Relaxed point defects in BeP2 (C2/c)

Each is one defect in a periodic cell, named by the atoms that it adds and removes. Nearby atoms may have rearranged, and its site needn't be the most stable one. Unless it was free, the lattice is the bulk crystal's, which may come from another functional.

Ge in place of one P atom (Be48GeP95, charge -1), relaxed in r2SCAN:
144
Lattice="2.5057 10.0401 -7.5166 -10.0407 10.0401 -0.0021 12.5553 5.0201 7.5198" pbc="T T T"
P -0.585 13.173 -5.66
P -5.612 18.199 -5.659
P 1.88 10.714 -5.636
P -3.142 15.732 -5.636
P 0.649 6.899 -4.37
P 3.127 9.402 -4.389
P -4.379 11.929 -4.366
P 5.673 11.92 -4.371
P -1.887 14.417 -4.396
P 0.643 16.951 -4.365
Be -1.888 9.442 -4.314
Be 0.609 11.915 -4.321
Be -6.894 14.457 -4.307
Be 3.137 14.468 -4.319
Be -4.415 16.938 -4.329
Be -1.876 19.473 -4.309
Be 1.881 8.169 -3.19
Be 4.382 10.669 -3.217
Be -3.116 13.185 -3.186
P 1.881 13.189 -3.177
Be 6.917 13.186 -3.183
Be -0.634 15.667 -3.21
P -3.16 18.201 -3.151
Be 1.903 18.209 -3.19
P -0.634 10.672 -3.144
P -5.649 15.711 -3.12
P 4.399 15.687 -3.114
P -0.633 20.724 -3.115
P 0.629 4.443 -1.875
P -1.846 6.895 -1.893
P 0.589 9.33 -1.918
P -4.391 9.458 -1.879
P 5.635 9.459 -1.869
P -6.858 11.927 -1.903
P -1.917 11.924 -1.867
P 3.228 11.971 -1.945
P -4.391 14.394 -1.885
P 5.657 14.391 -1.864
P 0.63 14.471 -1.884
P 10.665 14.474 -1.873
P -1.841 16.946 -1.906
P 3.096 16.94 -1.86
P 8.206 16.95 -1.898
P 0.627 19.411 -1.88
P 5.644 19.494 -1.877
P 3.179 21.963 -1.899
P 3.095 6.918 -1.85
P 8.107 11.925 -1.846
P -0.609 3.143 -0.596
P -3.147 5.658 -0.635
P 4.429 8.134 -0.589
P -5.632 8.154 -0.605
Be -0.647 8.17 -0.6
P -8.162 10.687 -0.637
Be -3.111 10.652 -0.556
Be -5.659 13.193 -0.575
P -0.623 13.185 -0.601
Be 4.38 13.189 -0.591
P 9.423 13.174 -0.594
P -3.139 15.702 -0.641
Be 1.895 15.661 -0.552
P 6.902 15.711 -0.637
Be -0.645 18.207 -0.574
P 4.405 18.188 -0.603
Be 9.396 18.208 -0.57
P 1.875 20.723 -0.634
Be 6.916 20.688 -0.551
Be 4.375 23.229 -0.571
Be 1.899 5.638 -0.546
Be 6.906 10.648 -0.542
Ge 1.89 10.683 -0.543
Be 11.935 15.669 -0.543
Be -6.913 9.432 0.547
Be -1.896 14.456 0.537
Be 8.138 14.455 0.55
Be 3.126 19.466 0.543
Be 0.647 1.876 0.576
Be -1.892 4.419 0.554
P 3.145 4.378 0.637
Be -4.375 6.893 0.574
P 0.619 6.926 0.595
Be 5.679 6.88 0.571
P -1.869 9.401 0.635
Be 3.184 9.377 0.604
P 8.163 9.397 0.638
P -4.394 11.931 0.59
P 5.622 11.921 0.608
Be 10.686 11.915 0.579
Be 0.596 11.966 0.624
P 3.14 14.408 0.637
P 13.185 14.418 0.641
P 0.615 16.944 0.599
Be 5.666 16.933 0.576
P 10.652 16.949 0.604
P 8.163 19.439 0.639
P 5.636 21.967 0.599
P 1.844 3.137 1.905
P -0.617 5.619 1.866
P 4.396 5.69 1.883
P 1.941 8.137 1.877
P -3.178 8.16 1.898
P 6.863 8.154 1.905
P -5.634 10.629 1.862
P 4.413 10.611 1.902
P -0.642 10.717 1.896
P 9.412 10.71 1.883
P -3.087 13.177 1.854
P 1.833 13.193 1.921
P 6.943 13.17 1.856
P 11.883 13.175 1.908
P -0.622 15.64 1.875
P 9.405 15.643 1.871
P 4.39 15.727 1.878
P 1.926 18.192 1.856
P 6.86 18.199 1.906
P 4.395 20.655 1.865
P 5.645 4.374 3.125
P 0.627 9.397 3.119
P 10.666 9.397 3.125
P 5.645 14.418 3.123
Be 3.117 6.878 3.203
P 8.18 6.904 3.155
Be 5.673 9.434 3.226
Be -1.909 11.907 3.197
P 3.154 11.925 3.155
Be 8.141 11.915 3.192
Be 0.645 14.463 3.226
Be 3.124 16.933 3.189
Be 6.896 5.627 4.308
Be 9.434 8.167 4.335
Be 1.873 10.647 4.304
Be 11.917 10.651 4.308
Be 4.411 13.186 4.328
Be 6.896 15.668 4.306
P 4.382 8.151 4.363
P 6.918 10.679 4.403
P -0.641 13.172 4.364
P 9.403 13.17 4.366
P 1.888 15.713 4.405
P 4.381 18.195 4.365
P 8.161 9.366 5.646
P 3.143 14.393 5.64
P 10.63 6.914 5.673
P 5.611 11.926 5.66

Ge in place of one P atom (Be48GeP95, charge +1), loosely relaxed in r2SCAN:
144
Lattice="2.5057 10.0401 -7.5166 -10.0407 10.0401 -0.0021 12.5553 5.0201 7.5198" pbc="T T T"
P 1.873 10.718 -5.665
P -0.595 13.18 -5.684
P -5.614 18.203 -5.662
P -3.151 15.735 -5.64
P 0.623 6.905 -4.385
P 3.112 9.414 -4.403
P -4.381 11.925 -4.377
Be 0.602 11.917 -4.373
P 5.667 11.94 -4.386
P -1.893 14.415 -4.409
P 0.643 16.944 -4.372
Be -1.909 9.426 -4.35
Be -6.898 14.46 -4.308
Be 3.153 14.483 -4.349
Be -4.423 16.943 -4.332
Be -1.883 19.476 -4.307
Be 1.882 8.158 -3.222
P -0.654 10.678 -3.21
Be 4.39 10.665 -3.249
Be -3.126 13.19 -3.205
P 1.869 13.203 -3.243
Be 6.928 13.187 -3.202
Be -0.646 15.668 -3.228
P -3.167 18.199 -3.155
Be 1.892 18.19 -3.174
P -5.65 15.716 -3.123
P 4.401 15.694 -3.118
P -0.627 20.714 -3.122
P 3.209 12.038 -1.963
P 0.626 4.444 -1.89
P -1.862 6.885 -1.913
P 3.07 6.92 -1.868
P 0.508 9.341 -1.936
P -4.393 9.457 -1.885
P 5.635 9.486 -1.888
P -6.857 11.927 -1.914
P -1.917 11.899 -1.885
P 8.111 11.927 -1.866
P -4.397 14.393 -1.893
P 5.671 14.399 -1.884
P 0.651 14.466 -1.906
P 10.666 14.476 -1.891
P -1.844 16.95 -1.913
P 3.098 16.935 -1.856
P 8.21 16.948 -1.912
P 0.625 19.404 -1.881
P 5.648 19.495 -1.875
P 3.18 21.96 -1.903
Ge 1.923 10.635 -0.691
P -0.541 13.099 -0.677
P -3.136 15.695 -0.653
P -0.612 3.137 -0.616
Be 1.891 5.633 -0.555
P -3.158 5.654 -0.645
Be -0.683 8.141 -0.602
P -5.631 8.155 -0.604
P 4.377 8.189 -0.631
Be -3.122 10.64 -0.558
P -8.16 10.689 -0.646
Be 6.916 10.653 -0.551
Be -5.663 13.189 -0.587
Be 4.404 13.214 -0.595
P 9.426 13.173 -0.616
Be 1.902 15.661 -0.551
P 6.905 15.717 -0.648
Be 11.932 15.669 -0.56
Be -0.648 18.205 -0.578
P 4.407 18.19 -0.602
Be 9.391 18.211 -0.582
P 1.873 20.719 -0.641
Be 4.375 23.228 -0.58
Be 6.915 20.693 -0.545
Be -1.896 4.414 0.529
Be -6.917 9.436 0.541
Be -1.868 14.428 0.542
Be 8.139 14.453 0.529
Be 3.124 19.468 0.541
Be 0.648 1.88 0.555
P 3.15 4.384 0.62
Be -4.381 6.889 0.569
P 0.611 6.922 0.586
Be 5.661 6.904 0.576
P -1.888 9.382 0.635
P 8.163 9.397 0.629
P -4.404 11.926 0.586
P 5.631 11.931 0.597
Be 10.68 11.91 0.561
P 3.163 14.425 0.633
P 13.181 14.416 0.622
P 0.616 16.943 0.589
Be 5.672 16.938 0.571
P 10.647 16.947 0.587
P 8.163 19.439 0.637
P 5.629 21.973 0.604
Be 3.171 9.389 0.72
Be 0.58 11.979 0.78
P -3.08 13.162 1.839
P 6.949 13.177 1.847
P 1.926 18.191 1.848
P 1.844 3.146 1.88
P -0.626 5.616 1.852
P 4.399 5.691 1.87
P -3.19 8.148 1.905
P 1.918 8.122 1.891
P 6.863 8.156 1.898
P -5.642 10.624 1.863
P 4.43 10.635 1.914
P -0.637 10.66 1.908
P 9.411 10.71 1.872
P 1.892 13.187 1.933
P 11.871 13.176 1.881
P -0.614 15.632 1.865
P 9.397 15.644 1.852
P 4.403 15.738 1.882
P 6.859 18.204 1.903
P 4.391 20.661 1.87
P 5.655 4.375 3.102
P 8.18 6.899 3.138
P 10.66 9.393 3.11
P 5.65 14.415 3.115
Be 3.132 6.871 3.206
P 0.628 9.373 3.152
Be 5.683 9.429 3.233
Be -1.911 11.915 3.199
P 3.178 11.925 3.186
Be 8.139 11.911 3.18
Be 0.643 14.465 3.225
Be 3.125 16.94 3.182
Be 6.899 5.626 4.29
Be 9.432 8.162 4.318
Be 1.877 10.645 4.316
Be 11.907 10.643 4.295
Be 4.428 13.196 4.343
Be 6.897 15.667 4.299
P 4.383 8.155 4.363
P 6.918 10.684 4.403
P -0.635 13.168 4.358
P 9.392 13.169 4.356
P 1.901 15.71 4.396
P 4.381 18.197 4.359
P 8.159 9.359 5.633
P 3.147 14.393 5.637
P 10.628 6.908 5.653
P 5.612 11.926 5.665

Ge in place of one P atom (Be48GeP95, atomic moments summing to 0.6 μB), relaxed in r2SCAN:
144
Lattice="2.5057 10.0401 -7.5166 -10.0407 10.0401 -0.0021 12.5553 5.0201 7.5198" pbc="T T T"
P 1.876 10.712 -5.651
P -0.59 13.174 -5.672
P -5.614 18.198 -5.662
P -3.146 15.731 -5.638
P 0.637 6.898 -4.38
P 3.121 9.406 -4.398
P -4.379 11.925 -4.37
P 5.673 11.929 -4.381
P -1.889 14.415 -4.401
P 0.642 16.946 -4.368
Be -1.9 9.429 -4.335
Be 0.606 11.913 -4.347
Be -6.898 14.456 -4.31
Be 3.145 14.474 -4.336
Be -4.419 16.937 -4.333
Be -1.88 19.473 -4.31
Be 1.881 8.161 -3.209
P -0.648 10.674 -3.18
Be 4.388 10.666 -3.235
Be -3.121 13.187 -3.194
P 1.873 13.196 -3.21
Be 6.922 13.187 -3.193
Be -0.641 15.667 -3.216
P -3.164 18.198 -3.156
Be 1.895 18.198 -3.18
P -5.652 15.711 -3.124
P 4.398 15.689 -3.117
P -0.633 20.719 -3.119
P 3.228 12.007 -1.963
P 0.625 4.44 -1.883
P -1.856 6.887 -1.903
P 3.082 6.917 -1.86
P 0.544 9.326 -1.938
P -4.393 9.454 -1.883
P 5.635 9.47 -1.88
P -6.86 11.926 -1.908
P -1.917 11.91 -1.877
P 8.108 11.926 -1.855
P -4.395 14.394 -1.888
P 5.665 14.396 -1.874
P 0.64 14.467 -1.895
P 10.664 14.474 -1.881
P -1.844 16.947 -1.908
P 3.097 16.937 -1.858
P 8.208 16.95 -1.906
P 0.624 19.407 -1.88
P 5.647 19.493 -1.875
P 3.18 21.962 -1.9
P -0.612 3.139 -0.606
Be 1.893 5.634 -0.553
P -3.153 5.653 -0.64
P -5.631 8.153 -0.603
Be -0.668 8.155 -0.601
P 4.4 8.163 -0.607
Be -3.118 10.645 -0.559
P -8.161 10.687 -0.64
Ge 1.904 10.659 -0.634
P -0.583 13.142 -0.636
Be -5.662 13.19 -0.582
Be 4.392 13.204 -0.591
P 9.424 13.173 -0.605
P -3.136 15.696 -0.643
Be 1.897 15.661 -0.552
P 6.905 15.715 -0.644
Be 11.934 15.668 -0.553
Be -0.647 18.205 -0.576
P 4.406 18.188 -0.603
Be 9.394 18.209 -0.576
P 1.873 20.721 -0.639
Be 4.376 23.228 -0.576
Be 6.91 10.65 -0.547
Be 6.916 20.689 -0.548
Be -1.895 4.414 0.543
Be -6.915 9.432 0.544
Be -1.879 14.436 0.537
Be 8.139 14.454 0.539
Be 3.124 19.467 0.54
Be 0.646 1.876 0.566
P 3.145 4.379 0.626
Be -4.378 6.888 0.571
P 0.612 6.922 0.586
Be 5.667 6.891 0.571
P -1.882 9.389 0.634
P 8.162 9.397 0.633
P -4.4 11.927 0.585
P 5.627 11.927 0.601
Be 10.682 11.911 0.569
P 3.151 14.417 0.634
P 13.181 14.415 0.63
P 0.615 16.944 0.594
Be 5.668 16.934 0.573
P 10.649 16.946 0.594
P 8.163 19.436 0.638
P 5.633 21.967 0.599
Be 3.181 9.379 0.68
Be 0.595 11.962 0.707
P -3.088 13.167 1.846
P 1.844 3.139 1.89
P -0.622 5.618 1.858
P 4.394 5.687 1.875
P 1.922 8.127 1.887
P -3.185 8.152 1.902
P 6.864 8.155 1.899
P -5.637 10.627 1.86
P 4.422 10.629 1.912
P -0.644 10.687 1.904
P 9.41 10.71 1.877
P 1.863 13.191 1.929
P 6.945 13.174 1.851
P 11.877 13.173 1.893
P -0.618 15.637 1.869
P 9.402 15.643 1.86
P 4.396 15.731 1.88
P 1.926 18.192 1.852
P 6.859 18.199 1.904
P 4.393 20.657 1.864
P 5.65 4.375 3.114
P 8.179 6.901 3.147
P 0.625 9.386 3.14
P 10.663 9.395 3.118
P 5.648 14.417 3.121
Be 3.124 6.873 3.204
Be 5.677 9.428 3.228
Be -1.911 11.91 3.197
P 3.165 11.927 3.176
Be 8.138 11.912 3.185
Be 0.643 14.461 3.224
Be 3.122 16.934 3.185
Be 6.897 5.627 4.3
Be 9.432 8.166 4.326
Be 1.876 10.645 4.312
Be 11.912 10.646 4.302
Be 4.421 13.192 4.338
Be 6.897 15.668 4.304
P 4.381 8.152 4.361
P 6.917 10.681 4.401
P -0.639 13.168 4.36
P 9.397 13.167 4.36
P 1.892 15.71 4.4
P 4.38 18.195 4.36
P 8.158 9.362 5.639
P 3.144 14.394 5.639
P 10.628 6.91 5.661
P 5.613 11.925 5.663
